Relaxed structures from a DFT study of Mg on Si's site in Si (Fd-3m)

They can include metastable forms, forms that only their symmetry keeps from distorting, and reference structures, such as a clean host or a free molecule. Many lattices were held, and may come from another functional. Learned potentials proposed many of the starting structures, and made any amorphous part.

A supercell with the defect (1 Mg and 215 Si atoms, net moment 2 μB), relaxed in r2SCAN:
216
Lattice="16.3327 0 0 0 0 16.3327 0 -16.3327 0" pbc="T T T"
Si 3.433 -2.01 0.643
Si 0.683 -15.653 0.678
Si 6.145 -15.631 0.674
Si 11.558 -15.641 0.676
Si 3.404 -12.932 0.68
Si 8.847 -12.929 0.678
Si 14.29 -12.932 0.682
Si 0.68 -10.213 0.683
Si 6.136 -10.219 0.676
Si 11.548 -10.229 0.688
Si 3.422 -7.5 0.672
Si 8.845 -7.486 0.682
Si 14.246 -7.531 0.696
Mg 0.688 -4.757 0.675
Si 6.124 -4.761 0.678
Si 11.564 -4.765 0.683
Si 8.845 -2.04 0.68
Si 14.277 -2.022 0.672
Si 4.768 -14.292 2.039
Si 10.202 -14.287 2.045
Si 15.655 -14.292 2.039
Si 2.043 -11.573 2.042
Si 7.49 -11.574 2.045
Si 12.927 -11.575 2.044
Si 4.78 -8.863 2.04
Si 15.649 -8.862 2.048
Si 10.202 -8.85 2.044
Si 7.485 -6.121 2.039
Si 12.915 -6.128 2.048
Si 4.758 -3.393 2.024
Si 10.204 -3.401 2.042
Si 2.051 -0.686 2.024
Si 7.485 -0.676 2.038
Si 12.914 -0.664 2.04
Si 2.145 -6.27 2.186
Si 15.508 -3.3 2.186
Si 3.401 -15.656 3.397
Si 8.846 -15.654 3.403
Si 14.293 -15.653 3.4
Si 0.68 -12.932 3.404
Si 6.123 -12.931 3.403
Si 11.567 -12.933 3.406
Si 3.399 -10.208 3.403
Si 8.844 -10.21 3.406
Si 14.287 -10.216 3.409
Si 0.67 -7.53 3.448
Si 6.124 -7.484 3.4
Si 11.561 -7.49 3.409
Si 3.421 -4.755 3.416
Si 8.845 -4.764 3.404
Si 14.247 -4.774 3.448
Si 0.689 -2.023 3.417
Si 6.121 -2.043 3.397
Si 11.569 -2.045 3.403
Si 2.044 -14.292 4.762
Si 7.486 -14.291 4.763
Si 12.929 -14.294 4.765
Si 4.764 -11.569 4.763
Si 10.207 -11.57 4.766
Si 15.651 -11.575 4.768
Si 2.037 -8.88 4.798
Si 7.483 -8.848 4.765
Si 12.928 -8.849 4.767
Si 4.778 -6.126 4.779
Si 10.202 -6.126 4.768
Si 15.648 -6.129 4.778
Si 2.039 -3.405 4.769
Si 7.484 -3.4 4.762
Si 12.897 -3.407 4.798
Si 4.763 -0.681 4.759
Si 10.207 -0.681 4.763
Si 15.651 -0.667 4.779
Si 6.124 -15.653 6.122
Si 11.569 -15.655 6.125
Si 0.684 -15.643 6.135
Si 3.403 -12.931 6.124
Si 8.846 -12.931 6.125
Si 14.288 -12.933 6.127
Si 0.675 -10.23 6.147
Si 6.122 -10.207 6.124
Si 11.567 -10.21 6.128
Si 3.399 -7.486 6.126
Si 8.844 -7.488 6.128
Si 14.286 -7.491 6.134
Si 0.679 -4.766 6.13
Si 6.134 -4.76 6.135
Si 11.547 -4.769 6.147
Si 3.403 -2.041 6.125
Si 8.846 -2.041 6.124
Si 14.291 -2.046 6.126
Si 4.766 -14.291 7.483
Si 10.208 -14.292 7.486
Si 15.649 -14.288 7.491
Si 2.045 -11.577 7.494
Si 7.485 -11.568 7.486
Si 12.928 -11.57 7.488
Si 15.65 -8.851 7.492
Si 4.764 -8.847 7.486
Si 10.207 -8.848 7.488
Si 2.042 -6.125 7.49
Si 7.489 -6.128 7.491
Si 12.926 -6.127 7.492
Si 4.765 -3.402 7.487
Si 10.2 -3.4 7.494
Si 15.652 -3.403 7.49
Si 2.043 -0.68 7.487
Si 7.486 -0.678 7.483
Si 12.93 -0.681 7.487
Si 3.405 -15.65 8.844
Si 8.847 -15.652 8.847
Si 14.291 -15.654 8.849
Si 0.682 -12.929 8.845
Si 6.125 -12.929 8.846
Si 11.569 -12.932 8.849
Si 3.403 -10.208 8.847
Si 8.845 -10.208 8.849
Si 0.679 -7.488 8.849
Si 6.122 -7.486 8.848
Si 3.403 -4.763 8.848
Si 8.848 -4.762 8.846
Si 14.289 -4.765 8.849
Si 0.681 -2.041 8.848
Si 6.127 -2.039 8.844
Si 11.569 -2.041 8.847
Si 14.289 -10.21 8.852
Si 11.567 -7.488 8.852
Si 2.045 -14.28 10.195
Si 7.487 -14.289 10.207
Si 12.931 -14.292 10.209
Si 4.765 -11.566 10.207
Si 10.208 -11.569 10.208
Si 15.65 -11.574 10.205
Si 2.044 -8.845 10.208
Si 7.485 -8.846 10.209
Si 12.929 -8.848 10.212
Si 4.766 -6.122 10.208
Si 10.203 -6.127 10.205
Si 15.654 -6.123 10.208
Si 2.045 -3.399 10.208
Si 7.497 -3.399 10.196
Si 12.932 -3.4 10.208
Si 4.766 -0.678 10.203
Si 10.211 -0.679 10.207
Si 15.655 -0.678 10.208
Si 0.686 -15.631 11.547
Si 6.146 -4.759 11.547
Si 6.126 -15.651 11.567
Si 11.572 -15.654 11.57
Si 3.405 -12.929 11.566
Si 8.847 -12.929 11.569
Si 14.292 -12.932 11.571
Si 0.686 -10.219 11.56
Si 6.123 -10.205 11.57
Si 11.569 -10.208 11.572
Si 3.4 -7.48 11.572
Si 8.845 -7.485 11.572
Si 14.293 -7.484 11.571
Si 0.682 -4.762 11.567
Si 11.558 -4.758 11.56
Si 3.407 -2.037 11.565
Si 8.848 -2.039 11.566
Si 14.296 -2.044 11.572
Si 4.766 -14.288 12.926
Si 10.211 -14.291 12.928
Si 15.655 -14.292 12.927
Si 2.044 -11.572 12.929
Si 7.486 -11.565 12.928
Si 12.93 -11.57 12.93
Si 15.654 -8.863 12.917
Si 4.762 -8.842 12.931
Si 10.207 -8.846 12.93
Si 2.049 -6.108 12.934
Si 7.485 -6.121 12.927
Si 12.915 -6.123 12.916
Si 4.795 -3.403 12.898
Si 10.205 -3.4 12.929
Si 15.669 -3.396 12.934
Si 7.489 -0.678 12.926
Si 12.934 -0.682 12.931
Si 2.041 -0.649 12.898
Si 14.297 -15.656 14.293
Si 3.407 -15.649 14.285
Si 8.849 -15.65 14.287
Si 0.682 -12.932 14.291
Si 6.127 -12.928 14.287
Si 11.57 -12.93 14.291
Si 3.404 -10.21 14.291
Si 8.847 -10.207 14.292
Si 14.291 -10.209 14.296
Si 0.69 -7.5 14.274
Si 6.121 -7.48 14.293
Si 11.568 -7.486 14.295
Si 8.845 -4.762 14.291
Si 14.278 -4.755 14.275
Si 3.433 -4.728 14.258
Si 0.716 -2.011 14.258
Si 6.127 -2.037 14.285
Si 11.567 -2.04 14.291
Si 2.046 -14.292 15.649
Si 7.497 -14.28 15.647
Si 12.933 -14.292 15.65
Si 7.485 -8.844 15.65
Si 15.507 -6.271 15.552
Si 4.757 -6.106 15.643
Si 7.485 -3.398 15.649
Si 2.126 -3.317 15.566
Si 15.67 -0.687 15.643
Si 4.766 -11.572 15.651
Si 10.201 -11.576 15.651
Si 15.653 -11.573 15.652
Si 2.041 -8.853 15.655
Si 12.898 -8.879 15.658
Si 10.204 -6.124 15.652
Si 12.925 -3.404 15.655
Si 10.205 -0.678 15.651
Si 4.795 -0.649 15.651

A supercell with the defect (1 Mg and 63 Si atoms, net moment 2 μB), relaxed in r2SCAN:
64
Lattice="10.8884 0 0 0 0 10.8885 0 -10.8885 0" pbc="T T T"
Si 3.419 -2.025 0.645
Si 0.682 -10.212 0.681
Si 6.121 -10.211 0.669
Si 3.425 -7.5 0.666
Si 8.813 -7.521 0.69
Mg 0.674 -4.77 0.687
Si 6.122 -4.763 0.68
Si 8.833 -2.02 0.667
Si 4.777 -8.859 2.043
Si 10.213 -8.852 2.039
Si 7.481 -6.12 2.039
Si 4.761 -3.389 2.023
Si 2.054 -0.684 2.024
Si 7.473 -0.667 2.043
Si 2.155 -6.266 2.182
Si 10.067 -3.29 2.182
Si 3.397 -10.209 3.401
Si 8.849 -10.208 3.401
Si 0.672 -7.52 3.438
Si 6.124 -7.484 3.401
Si 8.812 -4.771 3.438
Si 3.424 -4.749 3.415
Si 0.694 -2.021 3.416
Si 6.124 -2.047 3.401
Si 2.039 -8.865 4.782
Si 7.487 -8.845 4.762
Si 4.775 -6.127 4.776
Si 10.21 -6.122 4.769
Si 2.043 -3.401 4.768
Si 7.467 -3.405 4.782
Si 4.764 -0.68 4.761
Si 10.205 -0.668 4.776
Si 0.69 -10.214 6.129
Si 6.125 -10.207 6.125
Si 3.397 -7.484 6.126
Si 8.848 -7.484 6.126
Si 0.68 -4.764 6.127
Si 6.118 -4.754 6.13
Si 3.405 -2.039 6.128
Si 8.849 -2.048 6.127
Si 10.207 -8.859 7.474
Si 4.764 -8.843 7.486
Si 2.053 -6.107 7.488
Si 7.473 -6.125 7.473
Si 4.776 -3.402 7.474
Si 10.226 -3.392 7.488
Si 2.041 -0.668 7.474
Si 7.49 -0.68 7.486
Si 3.405 -10.211 8.844
Si 0.696 -7.5 8.826
Si 3.419 -4.73 8.829
Si 8.833 -4.749 8.826
Si 0.714 -2.026 8.829
Si 6.122 -2.039 8.844
Si 8.85 -10.21 8.853
Si 6.123 -7.483 8.853
Si 10.067 -6.267 10.095
Si 2.112 -3.333 10.137
Si 2.044 -8.853 10.207
Si 7.469 -8.864 10.21
Si 4.76 -6.106 10.196
Si 7.481 -3.4 10.207
Si 4.776 -0.668 10.207
Si 10.227 -0.684 10.197

A supercell with the defect (1 Mg and 63 Si atoms, net moment 2 μB), relaxed in HSE06:
64
Lattice="10.8884 0 0 0 0 10.8885 0 -10.8885 0" pbc="T T T"
Si 3.423 -2.022 0.643
Si 0.681 -10.212 0.68
Si 6.121 -10.212 0.67
Si 3.424 -7.5 0.664
Si 8.808 -7.525 0.695
Mg 0.678 -4.765 0.684
Si 6.121 -4.763 0.68
Si 8.832 -2.021 0.665
Si 4.776 -8.858 2.042
Si 10.211 -8.855 2.039
Si 7.478 -6.121 2.039
Si 4.761 -3.388 2.022
Si 2.056 -0.684 2.022
Si 7.475 -0.668 2.042
Si 2.156 -6.273 2.189
Si 10.06 -3.289 2.189
Si 3.397 -10.209 3.4
Si 8.847 -10.21 3.402
Si 0.667 -7.526 3.443
Si 6.122 -7.485 3.402
Si 8.807 -4.776 3.443
Si 3.424 -4.747 3.416
Si 0.697 -2.02 3.416
Si 6.123 -2.047 3.401
Si 2.04 -8.866 4.782
Si 7.487 -8.845 4.762
Si 4.775 -6.126 4.774
Si 10.209 -6.123 4.771
Si 2.043 -3.401 4.769
Si 7.466 -3.403 4.783
Si 4.765 -0.679 4.759
Si 10.206 -0.669 4.775
Si 0.689 -10.213 6.129
Si 6.125 -10.208 6.125
Si 3.396 -7.484 6.126
Si 8.846 -7.486 6.128
Si 0.68 -4.764 6.128
Si 6.119 -4.755 6.129
Si 3.405 -2.039 6.126
Si 8.849 -2.048 6.127
Si 10.207 -8.858 7.475
Si 4.765 -8.841 7.485
Si 2.054 -6.105 7.488
Si 7.474 -6.125 7.474
Si 4.778 -3.4 7.471
Si 10.228 -3.391 7.488
Si 2.043 -0.666 7.471
Si 7.492 -0.679 7.485
Si 3.406 -10.21 8.843
Si 0.698 -7.5 8.826
Si 3.422 -4.728 8.827
Si 8.833 -4.747 8.826
Si 0.716 -2.023 8.827
Si 6.123 -2.039 8.843
Si 8.85 -10.21 8.854
Si 6.123 -7.483 8.853
Si 10.061 -6.272 10.094
Si 2.116 -3.328 10.133
Si 2.044 -8.853 10.206
Si 7.469 -8.864 10.209
Si 4.76 -6.105 10.195
Si 7.48 -3.4 10.206
Si 4.779 -0.665 10.204
Si 10.228 -0.685 10.195

A supercell with the defect (1 Mg and 63 Si atoms, net moment 2 μB), relaxed in PBEsol:
64
Lattice="10.8884 0 0 0 0 10.8885 0 -10.8885 0" pbc="T T T"
Si 3.415 -2.029 0.644
Si 0.683 -10.21 0.68
Si 6.118 -10.215 0.666
Si 3.43 -7.5 0.663
Si 8.812 -7.521 0.691
Mg 0.656 -4.788 0.705
Si 6.122 -4.761 0.68
Si 8.833 -2.015 0.665
Si 4.779 -8.859 2.042
Si 10.214 -8.85 2.037
Si 7.482 -6.118 2.037
Si 4.761 -3.388 2.022
Si 2.056 -0.684 2.022
Si 7.473 -0.665 2.042
Si 2.161 -6.268 2.183
Si 10.066 -3.284 2.182
Si 3.397 -10.207 3.399
Si 8.85 -10.207 3.399
Si 0.673 -7.52 3.438
Si 6.127 -7.482 3.399
Si 8.811 -4.769 3.438
Si 3.428 -4.748 3.416
Si 0.696 -2.016 3.416
Si 6.125 -2.046 3.399
Si 2.037 -8.866 4.783
Si 7.488 -8.844 4.761
Si 4.778 -6.128 4.776
Si 10.211 -6.119 4.766
Si 2.043 -3.401 4.767
Si 7.465 -3.405 4.784
Si 4.764 -0.679 4.76
Si 10.205 -0.667 4.776
Si 0.693 -10.217 6.132
Si 6.126 -10.207 6.124
Si 3.396 -7.484 6.125
Si 8.85 -7.482 6.124
Si 0.681 -4.763 6.126
Si 6.115 -4.751 6.132
Si 3.405 -2.039 6.128
Si 8.849 -2.049 6.126
Si 10.208 -8.859 7.472
Si 4.764 -8.842 7.486
Si 2.054 -6.105 7.487
Si 7.473 -6.124 7.471
Si 4.772 -3.402 7.477
Si 10.228 -3.39 7.489
Si 2.042 -0.672 7.477
Si 7.49 -0.68 7.486
Si 3.406 -10.212 8.844
Si 0.698 -7.5 8.823
Si 3.415 -4.729 8.833
Si 8.834 -4.748 8.823
Si 0.717 -2.029 8.834
Si 6.121 -2.039 8.844
Si 8.851 -10.208 8.853
Si 6.126 -7.482 8.853
Si 10.066 -6.269 10.091
Si 2.045 -8.852 10.206
Si 7.468 -8.865 10.211
Si 4.761 -6.103 10.194
Si 7.482 -3.399 10.206
Si 2.098 -3.347 10.151
Si 4.772 -0.672 10.207
Si 10.229 -0.683 10.195

A supercell with the defect (1 Mg and 63 Si atoms, net moment 2 μB), relaxed in RPBE:
64
Lattice="10.8884 0 0 0 0 10.8885 0 -10.8885 0" pbc="T T T"
Si 3.416 -2.028 0.644
Si 0.683 -10.211 0.68
Si 6.119 -10.213 0.668
Si 3.427 -7.498 0.664
Si 8.813 -7.521 0.692
Mg 0.66 -4.783 0.7
Si 6.122 -4.761 0.68
Si 8.835 -2.018 0.665
Si 4.777 -8.858 2.042
Si 10.214 -8.852 2.038
Si 7.482 -6.119 2.038
Si 4.76 -3.388 2.023
Si 2.056 -0.684 2.023
Si 7.474 -0.666 2.042
Si 2.156 -6.265 2.181
Si 10.068 -3.288 2.181
Si 3.398 -10.208 3.399
Si 8.849 -10.207 3.4
Si 0.672 -7.52 3.438
Si 6.125 -7.483 3.4
Si 8.812 -4.771 3.438
Si 3.425 -4.748 3.414
Si 0.696 -2.019 3.415
Si 6.125 -2.046 3.399
Si 2.039 -8.866 4.782
Si 7.487 -8.845 4.762
Si 4.776 -6.127 4.775
Si 10.211 -6.121 4.768
Si 2.043 -3.401 4.768
Si 7.467 -3.405 4.783
Si 4.764 -0.679 4.76
Si 10.205 -0.669 4.775
Si 0.69 -10.215 6.13
Si 6.126 -10.207 6.124
Si 3.397 -7.483 6.125
Si 8.849 -7.483 6.126
Si 0.681 -4.763 6.126
Si 6.117 -4.753 6.13
Si 3.405 -2.039 6.127
Si 8.85 -2.048 6.126
Si 10.207 -8.858 7.474
Si 4.764 -8.842 7.486
Si 2.053 -6.106 7.488
Si 7.474 -6.125 7.473
Si 4.773 -3.402 7.475
Si 10.228 -3.391 7.489
Si 2.042 -0.67 7.475
Si 7.491 -0.68 7.486
Si 3.406 -10.211 8.843
Si 0.698 -7.499 8.825
Si 3.416 -4.729 8.832
Si 8.835 -4.748 8.825
Si 0.717 -2.029 8.833
Si 6.122 -2.039 8.844
Si 8.851 -10.209 8.853
Si 6.125 -7.482 8.853
Si 10.067 -6.267 10.094
Si 2.1 -3.345 10.149
Si 2.045 -8.852 10.206
Si 7.469 -8.864 10.211
Si 4.761 -6.104 10.195
Si 7.482 -3.4 10.206
Si 4.774 -0.671 10.207
Si 10.229 -0.684 10.195
